Relaxed point defects in CSc2Cl2 (P-3m1)

Each is one defect in a periodic cell, named by the atoms that it adds and removes. Nearby atoms may have rearranged, and its site needn't be the most stable one. Unless it was free, the lattice is the bulk crystal's, which may come from another functional.

One interstitial H atom (C12Cl24HSc24, charge -1), loosely relaxed in r2SCAN+rVV10:
61
Lattice="-6.8546 0 8.8651 -3.4273 -5.9363 -8.8651 3.4273 -5.9363 8.8651" pbc="T T T"
Cl -5.123 -6.935 -2.91
Cl -1.715 -6.928 -2.898
Cl -3.426 -3.953 -2.897
Sc -3.409 -7.929 -1.221
Sc -5.138 -4.96 -1.226
Sc -1.715 -4.948 -1.222
C -1.708 -8.91 0.006
C -6.753 -5.995 -0.046
C -3.409 -5.943 0.002
C -0.003 -5.92 0.006
C -5.144 -2.97 0.012
C -1.724 -2.989 0.006
H -8.568 -4.949 0.695
Sc -3.419 -9.899 1.232
Sc 0.066 -9.938 1.226
Sc -5.128 -6.934 1.216
Sc -1.7 -6.932 1.229
Sc -8.567 -6.848 1.224
Sc -6.916 -3.991 1.229
Sc -3.438 -3.96 1.229
Sc -0.001 -3.949 1.233
Sc -1.723 -0.996 1.223
Cl -1.706 -10.884 2.894
Cl -6.862 -7.908 2.889
Cl -3.42 -7.921 2.904
Cl 0.005 -7.93 2.889
Cl -5.151 -4.954 2.892
Cl -1.715 -4.949 2.905
Cl -3.438 -1.987 2.906
Cl 0.008 -1.975 2.891
Cl -8.569 -4.952 3.075
Cl -6.842 -9.9 5.977
Cl -3.433 -9.898 5.975
Cl -5.141 -6.906 5.954
Cl -1.709 -6.923 5.96
Cl 1.703 -6.933 5.953
Cl -6.853 -3.954 5.97
Cl -3.425 -3.96 5.96
Cl -0.002 -3.961 5.963
Cl -5.14 -0.976 5.978
Sc -6.844 -7.91 7.636
Sc -3.438 -7.91 7.637
Sc -0.016 -7.925 7.645
Sc -1.713 -4.951 7.642
Sc 1.709 -4.957 7.639
Sc -5.141 -4.927 7.642
Sc -6.866 -1.979 7.641
Sc -3.418 -1.975 7.636
Sc -5.138 -10.882 7.681
C -5.14 -8.789 8.815
C 3.323 -5.995 8.832
C -3.423 -5.919 8.868
C -0.024 -5.938 8.87
C -5.14 -2.963 8.871
C -1.7 -2.983 8.871
Sc -5.14 -6.914 10.081
Sc -1.719 -6.934 10.094
Sc -3.425 -3.948 10.094
Cl -3.437 -7.923 11.76
Cl -5.141 -4.942 11.77
Cl -1.713 -4.95 11.771

One interstitial H atom (C12Cl24HSc24, atomic moments summing to 0.7 μB), loosely relaxed in r2SCAN+rVV10:
61
Lattice="-6.8546 0 8.8651 -3.4273 -5.9363 -8.8651 3.4273 -5.9363 8.8651" pbc="T T T"
Cl -5.138 -6.927 -2.895
Cl -1.718 -6.926 -2.89
Cl -3.423 -3.954 -2.89
Sc -3.427 -7.917 -1.224
Sc -5.135 -4.945 -1.231
Sc -1.716 -4.948 -1.223
C -1.709 -8.909 0.005
C -6.811 -5.962 -0.022
C -3.424 -5.938 0.006
C 0 -5.937 0.007
C -5.143 -2.971 0.007
C -1.713 -2.974 0.007
H -8.559 -4.943 0.621
Sc -3.423 -9.896 1.237
Sc 0.024 -9.911 1.233
Sc -8.567 -6.898 1.233
Sc -5.131 -6.931 1.238
Sc -1.708 -6.929 1.236
Sc -6.872 -3.969 1.235
Sc -3.43 -3.958 1.237
Sc 0 -3.954 1.237
Sc -1.719 -0.994 1.24
Cl -1.71 -10.883 2.896
Cl -6.86 -7.913 2.895
Cl -3.425 -7.918 2.903
Cl 0.001 -7.925 2.894
Cl -5.146 -4.95 2.897
Cl -1.714 -4.949 2.901
Cl -3.431 -1.983 2.903
Cl 0.005 -1.979 2.896
Cl -8.569 -4.95 3.009
Cl -6.859 -9.89 5.961
Cl -3.419 -9.89 5.96
Cl -5.141 -6.923 5.97
Cl -1.708 -6.922 5.971
Cl 1.714 -6.927 5.968
Cl -6.853 -3.961 5.976
Cl -3.427 -3.963 5.971
Cl -0.004 -3.956 5.973
Cl -5.14 -0.996 5.961
Sc -5.141 -10.884 7.598
Sc -6.862 -7.914 7.634
Sc -3.422 -7.914 7.634
Sc 0 -7.917 7.641
Sc -1.714 -4.95 7.642
Sc -5.142 -4.948 7.64
Sc 1.706 -4.946 7.635
Sc -6.857 -1.989 7.635
Sc -3.429 -1.988 7.633
C -5.141 -8.856 8.841
C 3.384 -5.962 8.85
C -3.427 -5.935 8.871
C -0.004 -5.936 8.872
C -5.141 -2.964 8.869
C -1.713 -2.97 8.872
Sc -5.139 -6.916 10.103
Sc -1.714 -6.929 10.102
Sc -3.426 -3.953 10.101
Cl -3.431 -7.921 11.762
Cl -5.142 -4.947 11.768
Cl -1.714 -4.949 11.766

One interstitial H atom (C28Cl56HSc56, charge +1), relaxed in r2SCAN+rVV10:
141
Lattice="0 11.8725 -8.8651 0 11.8725 8.8651 11.9956 8.9044 0" pbc="T T T"
C 0 11.873 -8.858
H 0 11.872 -7.742
Sc 3.443 13.859 -7.618
Sc 5.139 16.822 -7.634
Sc 8.55 16.797 -7.636
Sc 10.17 19.722 -7.629
Cl 1.702 12.855 -5.99
Cl 5.143 12.856 -5.965
Cl 3.423 15.835 -5.967
Cl 6.848 15.825 -5.967
Cl 10.275 15.828 -5.965
Cl 5.132 18.799 -5.97
Cl 8.538 18.781 -5.951
Cl 11.994 18.809 -5.99
Cl 10.291 21.76 -5.991
Cl 3.427 7.919 -2.901
Cl 1.715 10.886 -2.9
Cl 5.142 10.886 -2.897
Cl 8.568 10.884 -2.891
Cl 0.002 13.852 -2.899
Cl 3.428 13.852 -2.898
Cl 6.854 13.851 -2.897
Cl 10.278 13.851 -2.898
Cl 1.714 16.818 -2.898
Cl 5.14 16.816 -2.901
Cl 8.565 16.819 -2.901
Cl 11.994 16.824 -2.903
Cl 0.001 19.786 -2.891
Cl 3.424 19.786 -2.899
Cl 6.855 19.786 -2.904
Cl 10.282 19.788 -2.902
Cl 5.143 22.758 -2.897
Cl 8.572 22.756 -2.9
Cl 10.282 25.724 -2.895
Sc 1.71 6.942 -1.239
Sc 5.13 6.93 -1.237
Sc 3.421 9.902 -1.233
Sc 6.836 9.903 -1.228
Sc 10.237 9.923 -1.215
Sc 1.714 12.863 -1.232
Sc 5.137 12.867 -1.23
Sc 8.555 12.877 -1.229
Sc 11.994 12.889 -1.243
Sc 0.003 15.822 -1.23
Sc 3.428 15.825 -1.231
Sc 6.852 15.833 -1.233
Sc 10.278 15.844 -1.238
Sc 1.72 18.777 -1.23
Sc 5.149 18.789 -1.24
Sc 8.57 18.798 -1.238
Sc 11.994 18.805 -1.236
Sc 0.002 21.713 -1.216
Sc 3.451 21.752 -1.242
Sc 6.868 21.757 -1.238
Sc 10.287 21.763 -1.235
Sc 5.159 24.735 -1.228
Sc 8.575 24.726 -1.229
Sc 10.28 27.684 -1.228
C 1.711 2.974 0.007
C 3.424 5.939 -0.002
C 6.849 5.935 -0.003
C 1.712 8.91 -0.002
C 5.14 8.907 0
C 8.565 8.901 0.007
C 0.001 11.874 0
C 3.428 11.875 0.002
C 6.855 11.875 0.006
C 10.283 11.88 0.008
C 1.715 14.842 0.002
C 5.142 14.841 0.002
C 8.569 14.843 0.001
C 11.994 14.848 -0.003
C 0.001 17.808 0.004
C 3.429 17.809 0
C 6.856 17.808 -0.002
C 10.281 17.812 -0.002
C 1.719 20.774 0.006
C 5.146 20.772 -0.003
C 8.571 20.775 -0.002
C 3.43 23.739 0.008
C 6.856 23.741 0
C 10.285 23.744 0.002
C 5.139 26.711 0.004
C 8.568 26.712 0.002
C 10.277 29.68 0.006
Sc -0.001 2.109 1.237
Sc 1.719 4.977 1.229
Sc 3.419 7.927 1.228
Sc 6.826 7.913 1.229
Sc 1.711 10.889 1.234
Sc 5.131 10.892 1.237
Sc 8.548 10.896 1.249
Sc 0.003 13.847 1.235
Sc 3.428 13.852 1.236
Sc 6.85 13.859 1.239
Sc 10.271 13.883 1.232
Sc 1.718 16.809 1.237
Sc 5.147 16.814 1.232
Sc 8.568 16.828 1.231
Sc 11.993 16.833 1.23
Sc 0.001 19.764 1.249
Sc 3.448 19.763 1.231
Sc 6.863 19.782 1.229
Sc 10.283 19.789 1.232
Sc 1.824 22.688 1.237
Sc 5.171 22.745 1.23
Sc 8.578 22.749 1.232
Sc 6.86 25.716 1.235
Sc 10.285 25.711 1.238
Cl -0.001 3.992 2.916
Cl 1.713 6.934 2.898
Cl 0 9.897 2.9
Cl 3.425 9.897 2.9
Cl 6.849 9.891 2.901
Cl 1.715 12.864 2.902
Cl 5.142 12.865 2.903
Cl 8.571 12.868 2.903
Cl 0.002 15.828 2.902
Cl 3.431 15.831 2.901
Cl 6.857 15.833 2.9
Cl 10.281 15.839 2.9
Cl 1.72 18.797 2.902
Cl 5.147 18.794 2.899
Cl 8.57 18.799 2.899
Cl 3.456 21.749 2.916
Cl 6.861 21.763 2.898
Cl 10.283 21.766 2.9
Cl 8.568 24.731 2.899
Cl 1.697 10.894 6.004
Cl 0.001 13.831 6.005
Cl 6.857 13.849 5.97
Cl 3.43 13.852 5.974
Cl 1.717 16.82 5.966
Cl 5.141 16.819 5.966
Cl 8.571 16.817 5.969
Cl 6.854 19.792 5.967
Cl 10.301 19.799 6.004
Sc 3.436 15.844 7.635
Sc 6.851 15.825 7.632
Sc 8.548 18.788 7.623
Sc 1.76 12.888 7.65
